Relaxed structures: FeAl

The cell and atoms relaxed within their starting symmetry. The learned potential PET-MAD chose the sites of any additives.

The crystal (FeAl), relaxed in r2SCAN:
{"group": "Pm-3m", "cell": {"a": 2.85}, "sites": [["Al", "1b", 0.5, 0.5, 0.5], ["Fe", "1a", 0, 0, 0]]}
